Relaxed structures: P4/mmm MnGa(001) on Fm-3m NaCl(100)

2 cells of MnGa(001) on 1 of NaCl(100), with [1-10] along [011]; the film is strained by +0.4% and +0.4% in the plane and −0.4% along its normal. The learned potential PET-MAD placed the film on the substrate, for up to three pairs of terminations. DFT then relaxed up to 6 Å on each side of the interface, with the rest of the substrate held and the rest of the film rigid, and the same atoms of each slab alone.

The interface (7 Cl, 8 Ga, 8 Mn and 7 Na atoms), relaxed in r2SCAN+rVV10:
30
Lattice="3.9255 0 0 0 3.9255 0 0 0 46.08" pbc="T T F"
Cl 1.966 1.96 6.981
Na 0.003 3.925 7.087
Na 1.974 1.968 9.795
Cl 0.003 3.925 9.826
Na 0 0 12.593
Cl 1.963 1.963 12.593
Cl 0 0 15.369
Na 1.963 1.963 15.369
Na 0 0 18.145
Cl 1.963 1.963 18.145
Na 1.968 1.958 20.932
Cl 0.005 3.92 20.927
Cl 1.97 1.953 23.732
Na 0.006 3.919 23.71
Mn 2.929 1.024 26.884
Mn 0.963 2.991 26.898
Ga 0.967 1.029 28.673
Ga 2.924 2.987 28.674
Mn 2.927 1.026 30.461
Mn 0.964 2.99 30.457
Ga 0.964 1.026 32.267
Ga 2.926 2.989 32.267
Mn 2.926 1.026 34.08
Mn 0.964 2.989 34.08
Ga 0.964 1.026 35.894
Ga 2.926 2.989 35.894
Mn 2.926 1.026 37.708
Mn 0.964 2.989 37.708
Ga 0.964 1.026 39.521
Ga 2.926 2.989 39.521

The strained slab of P4/mmm MnGa(001) alone (8 Ga and 8 Mn atoms), relaxed in r2SCAN+rVV10:
16
Lattice="3.9255 0 0 0 3.9255 0 0 0 25.92" pbc="T T F"
Mn 2.911 1.029 6.637
Mn 0.948 2.992 6.637
Ga 0.948 1.029 8.434
Ga 2.911 2.992 8.434
Mn 2.911 1.029 10.235
Mn 0.948 2.992 10.235
Ga 0.948 1.029 12.053
Ga 2.911 2.992 12.053
Mn 2.911 1.029 13.867
Mn 0.948 2.992 13.867
Ga 0.948 1.029 15.68
Ga 2.911 2.992 15.68
Mn 2.911 1.029 17.494
Mn 0.948 2.992 17.494
Ga 0.948 1.029 19.308
Ga 2.911 2.992 19.308

The interface (7 Cl, 8 Ga, 8 Mn and 7 Na atoms), relaxed in r2SCAN+rVV10:
30
Lattice="3.9255 0 0 0 3.9255 0 0 0 46.08" pbc="T T F"
Cl 1.966 1.96 6.788
Na 0.003 3.925 6.894
Na 1.974 1.968 9.602
Cl 0.003 3.925 9.633
Na 0 0 12.4
Cl 1.963 1.963 12.4
Cl 0 0 15.176
Na 1.963 1.963 15.176
Na 0 0 17.951
Cl 1.963 1.963 17.951
Na 1.958 1.956 20.717
Cl 3.92 3.919 20.715
Na 3.908 0.001 23.465
Cl 1.945 1.963 23.48
Ga 1.931 1.919 26.612
Ga 3.894 3.884 26.653
Mn 3.894 1.92 28.438
Mn 1.931 3.882 28.438
Ga 1.931 1.92 30.25
Ga 3.893 3.882 30.241
Mn 3.893 1.919 32.068
Mn 1.931 3.882 32.068
Ga 1.931 1.919 33.882
Ga 3.893 3.882 33.882
Mn 3.893 1.919 35.696
Mn 1.931 3.882 35.696
Ga 1.931 1.919 37.51
Ga 3.893 3.882 37.51
Mn 3.893 1.919 39.323
Mn 1.931 3.882 39.323

The strained slab of P4/mmm MnGa(001) alone (8 Ga and 8 Mn atoms), relaxed in r2SCAN+rVV10:
16
Lattice="3.9255 0 0 0 3.9255 0 0 0 25.92" pbc="T T F"
Ga 1.929 1.92 6.612
Ga 3.892 3.883 6.612
Mn 3.892 1.92 8.426
Mn 1.929 3.883 8.426
Ga 1.929 1.92 10.239
Ga 3.892 3.883 10.239
Mn 3.892 1.92 12.053
Mn 1.929 3.883 12.053
Ga 1.929 1.92 13.867
Ga 3.892 3.883 13.867
Mn 3.892 1.92 15.68
Mn 1.929 3.883 15.68
Ga 1.929 1.92 17.494
Ga 3.892 3.883 17.494
Mn 3.892 1.92 19.308
Mn 1.929 3.883 19.308
